Relaxed structures from a DFT study of CH3C adsorbed on Si-terminated tetragonal WSi2(112)

They can include metastable forms and reference structures, such as a clean host or a free molecule. Learned potentials proposed many of the starting structures, and made any amorphous part.

A slab (C2H3Si60W24), relaxed in rev-vdW-DF2 with the first 48 atoms held:
89
Lattice="12.8777 0 0 -3.2607 9.6582 0 0 0 25" pbc="T T F"
Si 3.079 3.092 6
Si 9.518 3.092 6
Si -0.154 6.311 6
Si 6.285 6.311 6
Si 3.051 9.531 6
Si 9.49 9.531 6
Si 5.51 2.3 6.67
Si 11.949 2.3 6.67
Si 2.276 5.519 6.67
Si 8.715 5.519 6.67
Si -0.957 8.739 6.67
Si 5.482 8.739 6.67
W 1.479 1.485 7.322
W 7.918 1.485 7.322
W 4.685 4.705 7.322
W 11.124 4.705 7.322
W 1.451 7.924 7.322
W 7.89 7.924 7.322
Si 3.887 0.671 7.973
Si 10.326 0.671 7.973
Si 0.654 3.89 7.973
Si 7.093 3.89 7.973
Si 3.86 7.109 7.973
Si 10.299 7.109 7.973
Si 3.085 3.098 8.643
Si 9.524 3.098 8.643
Si -0.148 6.317 8.643
Si 6.29 6.317 8.643
Si 3.057 9.537 8.643
Si 9.496 9.537 8.643
W 5.493 2.283 9.294
W 11.932 2.283 9.294
W 2.26 5.503 9.294
W 8.699 5.503 9.294
W -0.973 8.722 9.294
W 5.465 8.722 9.294
Si 1.462 1.468 9.946
Si 7.901 1.468 9.946
Si 4.668 4.688 9.946
Si 11.107 4.688 9.946
Si 1.435 7.907 9.946
Si 7.874 7.907 9.946
Si 3.893 0.676 10.616
Si 10.332 0.676 10.616
Si 0.66 3.896 10.616
Si 7.099 3.896 10.616
Si 3.866 7.115 10.616
Si 10.304 7.115 10.616
W 3.072 3.091 11.267
W 9.511 3.09 11.276
W -0.156 6.314 11.274
W 6.286 6.306 11.288
W 3.066 9.534 11.323
W 9.485 9.525 11.267
Si 5.499 2.304 11.889
Si 11.941 2.302 11.879
Si 2.267 5.512 11.871
Si 8.714 5.506 11.883
Si -0.961 8.73 11.882
Si 5.474 8.727 11.936
Si 7.933 1.508 12.702
Si 4.651 4.709 12.718
Si 7.899 7.904 12.664
Si 1.429 1.462 12.752
Si 11.099 4.683 12.77
Si 1.404 7.903 12.759
W 3.893 0.714 13.179
W 10.364 0.697 13.175
W 0.682 3.912 13.176
W 7.113 3.927 13.187
W 3.886 7.125 13.203
W 10.323 7.143 13.185
Si 3.033 3.106 13.87
Si 9.502 3.079 13.893
Si -0.192 6.324 13.893
Si 6.268 6.312 13.922
Si 9.435 9.514 13.886
Si 2.918 9.63 13.885
Si 11.954 2.378 14.392
Si 5.353 2.566 14.41
Si 2.216 5.613 14.366
Si 8.747 5.578 14.392
Si -1.06 8.947 14.402
Si 5.728 8.674 14.479
C 3.933 8.56 14.985
H 2.395 8.03 16.437
C 3.471 8.266 16.403
H 4.013 7.4 16.817
H 3.653 9.125 17.07
